Relaxed structures: P42/mnm MgF2(110) on Fm-3m KCl(110)

3 cells of MgF2(110) on 2 of KCl(110), with [1-10] along [001]; the film is strained by −2.8% and −3.8% in the plane and +1.2% along its normal. The learned potential PET-MAD placed the film on the substrate, for up to three pairs of terminations. DFT then relaxed up to 6 Å on each side of the interface, with the rest of the substrate held and the rest of the film rigid, and the same atoms of each slab alone.

The interface (18 Cl, 72 F, 18 K and 36 Mg atoms), relaxed in r2SCAN+rVV10:
144
Lattice="0 6.2403 0 -8.8252 0 0 0 0 51.84" pbc="T T F"
Cl -8.818 3.118 6.656
Cl -4.405 3.118 6.656
K -4.417 6.239 6.709
K -0.004 6.239 6.709
Cl -6.62 0.002 8.793
Cl -2.208 0.002 8.793
K -6.614 3.123 8.785
K -2.202 3.123 8.785
K -4.413 0 11.027
K 0 0 11.027
Cl -4.413 3.12 11.027
Cl 0 3.12 11.027
Cl -6.619 0 13.234
Cl -2.206 0 13.234
K -6.619 3.12 13.234
K -2.206 3.12 13.234
K -4.413 0 15.44
K 0 0 15.44
Cl -4.413 3.12 15.44
Cl 0 3.12 15.44
Cl -6.619 0 17.646
Cl -2.206 0 17.646
K -6.619 3.12 17.646
K -2.206 3.12 17.646
K -8.789 0.002 19.778
K -4.454 0.002 19.774
Cl -4.418 3.123 19.934
Cl -0.004 3.122 19.939
Cl -2.216 0.005 21.801
Cl -6.617 0.008 21.985
K -6.624 3.128 22.237
K -2.219 3.124 22.212
K -0.164 0.011 23.946
K -4.248 0.002 23.974
Cl -8.745 3.146 24.558
Cl -4.531 3.139 24.563
F -2.26 0.097 26.011
F -5.201 0.112 26.149
F -8.14 0.109 26.153
Mg -8.16 3.19 27.222
Mg -5.179 3.187 27.23
F -6.668 4.4 27.173
Mg -3.714 0.078 27.346
Mg -0.805 0.078 27.341
F -6.67 1.984 27.283
F -3.697 4.418 27.293
F -0.82 4.418 27.286
Mg -6.67 0.069 27.368
F -3.691 1.975 27.386
F -0.824 1.977 27.374
Mg -2.258 3.206 27.521
F -8.147 0.048 28.698
F -5.196 0.049 28.699
F -2.257 0.049 28.683
F -8.151 3.233 29.289
F -5.192 3.233 29.291
F -2.258 3.24 29.41
F -6.672 1.335 30.648
F -3.73 1.332 30.646
F -0.788 1.333 30.646
Mg -6.672 3.216 30.611
Mg -8.142 0.092 30.661
Mg -5.202 0.092 30.662
Mg -2.259 0.091 30.664
Mg -3.75 3.216 30.677
Mg -0.768 3.216 30.677
F -6.672 5.094 30.688
F -3.731 5.098 30.689
F -0.787 5.098 30.69
F -8.143 3.209 31.976
F -5.201 3.209 31.976
F -2.259 3.209 31.976
F -8.142 0.093 32.645
F -5.201 0.093 32.645
F -2.259 0.093 32.645
Mg -6.671 0.091 33.952
Mg -3.73 0.091 33.952
Mg -0.788 0.091 33.952
F -6.671 1.976 33.952
F -3.73 1.976 33.952
F -0.788 1.976 33.952
Mg -8.142 3.212 33.952
Mg -5.2 3.212 33.952
Mg -2.259 3.212 33.952
F -6.671 4.447 33.952
F -3.729 4.447 33.952
F -0.788 4.447 33.952
F -8.143 0.089 35.259
F -5.201 0.089 35.259
F -2.259 0.089 35.259
F -8.142 3.213 35.928
F -5.201 3.213 35.928
F -2.259 3.213 35.928
Mg -8.142 0.091 37.235
Mg -5.2 0.091 37.235
Mg -2.259 0.091 37.235
F -6.671 1.327 37.235
F -3.729 1.327 37.235
F -0.788 1.327 37.235
Mg -6.671 3.212 37.235
Mg -3.73 3.212 37.235
Mg -0.788 3.212 37.235
F -6.671 5.097 37.235
F -3.73 5.097 37.235
F -0.788 5.097 37.235
F -8.143 3.209 38.542
F -5.201 3.209 38.542
F -2.259 3.209 38.542
F -8.142 0.093 39.211
F -5.201 0.093 39.211
F -2.259 0.093 39.211
Mg -6.672 0.094 40.478
Mg -3.73 0.094 40.478
Mg -0.788 0.094 40.478
F -6.672 1.974 40.536
F -3.731 1.974 40.536
F -0.789 1.974 40.536
F -6.672 4.454 40.544
F -3.73 4.454 40.544
F -0.788 4.454 40.544
Mg -8.143 3.213 40.584
Mg -5.201 3.213 40.584
Mg -2.259 3.213 40.584
F -8.143 0.101 41.799
F -5.201 0.101 41.799
F -2.259 0.101 41.799
F -8.142 3.201 42.573
F -5.201 3.201 42.573
F -2.259 3.201 42.573
Mg -8.141 0.093 43.696
Mg -5.199 0.093 43.696
Mg -2.258 0.093 43.696
F -6.671 5.137 43.926
F -3.729 5.137 43.926
F -0.787 5.137 43.926
F -6.67 1.283 43.963
F -3.728 1.283 43.963
F -0.787 1.283 43.963
Mg -6.671 3.212 44.01
Mg -3.729 3.212 44.01
Mg -0.787 3.212 44.01
F -8.142 3.234 45.19
F -5.2 3.234 45.19
F -2.258 3.234 45.19

The strained slab of P42/mnm MgF2(110) alone (72 F and 36 Mg atoms), relaxed in r2SCAN+rVV10:
108
Lattice="0 6.2403 0 -8.8252 0 0 0 0 33.6" pbc="T T F"
F -8.144 0.296 7.216
F -5.202 0.295 7.216
F -2.26 0.298 7.216
F -6.673 4.352 8.196
F -3.73 4.352 8.196
F -0.79 4.351 8.196
Mg -6.673 0.069 8.365
Mg -3.731 0.069 8.366
Mg -0.789 0.068 8.366
F -6.672 1.98 8.723
F -3.732 1.979 8.725
F -0.789 1.979 8.725
Mg -8.144 3.197 8.671
Mg -5.202 3.199 8.671
Mg -2.26 3.196 8.671
F -8.144 6.134 9.796
F -5.202 6.135 9.796
F -2.26 6.135 9.796
F -8.144 3.336 10.578
F -5.202 3.336 10.578
F -2.261 3.336 10.577
F -6.673 1.349 11.747
F -3.731 1.349 11.747
F -0.789 1.349 11.747
Mg -8.144 0.091 11.784
Mg -5.202 0.091 11.784
Mg -2.26 0.091 11.784
Mg -6.673 3.235 11.89
Mg -3.732 3.235 11.89
Mg -0.79 3.235 11.89
F -6.673 5.115 11.923
F -3.731 5.114 11.923
F -0.79 5.114 11.923
F -8.144 3.209 13.165
F -5.202 3.209 13.165
F -2.261 3.209 13.165
F -8.144 0.092 13.833
F -5.202 0.092 13.833
F -2.261 0.092 13.833
Mg -6.673 0.091 15.14
Mg -3.731 0.091 15.14
Mg -0.79 0.091 15.14
F -6.673 1.976 15.14
F -3.731 1.976 15.14
F -0.79 1.976 15.14
Mg -8.143 3.211 15.14
Mg -5.202 3.211 15.14
Mg -2.26 3.211 15.14
F -6.673 4.446 15.14
F -3.731 4.446 15.14
F -0.789 4.446 15.14
F -8.144 0.088 16.448
F -5.202 0.088 16.448
F -2.261 0.088 16.448
F -8.144 3.213 17.116
F -5.202 3.213 17.116
F -2.261 3.213 17.116
Mg -8.143 0.091 18.423
Mg -5.202 0.091 18.423
Mg -2.26 0.091 18.423
F -6.673 1.326 18.423
F -3.731 1.326 18.423
F -0.789 1.326 18.423
Mg -6.673 3.211 18.423
Mg -3.731 3.211 18.423
Mg -0.79 3.211 18.423
F -6.673 5.096 18.423
F -3.731 5.096 18.423
F -0.79 5.096 18.423
F -8.144 3.209 19.73
F -5.202 3.209 19.73
F -2.261 3.209 19.73
F -8.144 0.092 20.399
F -5.202 0.092 20.399
F -2.261 0.092 20.399
Mg -6.673 0.093 21.666
Mg -3.732 0.093 21.666
Mg -0.79 0.093 21.666
F -6.674 1.973 21.724
F -3.732 1.973 21.724
F -0.79 1.973 21.724
F -6.673 4.453 21.733
F -3.732 4.453 21.733
F -0.79 4.453 21.733
Mg -8.144 3.212 21.773
Mg -5.203 3.212 21.773
Mg -2.261 3.212 21.773
F -8.144 0.1 22.987
F -5.203 0.1 22.987
F -2.261 0.1 22.987
F -8.144 3.201 23.761
F -5.202 3.201 23.761
F -2.26 3.201 23.761
Mg -8.143 0.092 24.884
Mg -5.201 0.092 24.884
Mg -2.259 0.092 24.884
F -6.672 5.136 25.115
F -3.731 5.136 25.115
F -0.789 5.136 25.115
F -6.672 1.282 25.151
F -3.73 1.282 25.151
F -0.788 1.282 25.151
Mg -6.672 3.211 25.198
Mg -3.731 3.211 25.198
Mg -0.789 3.211 25.198
F -8.143 3.233 26.378
F -5.202 3.233 26.378
F -2.26 3.233 26.378
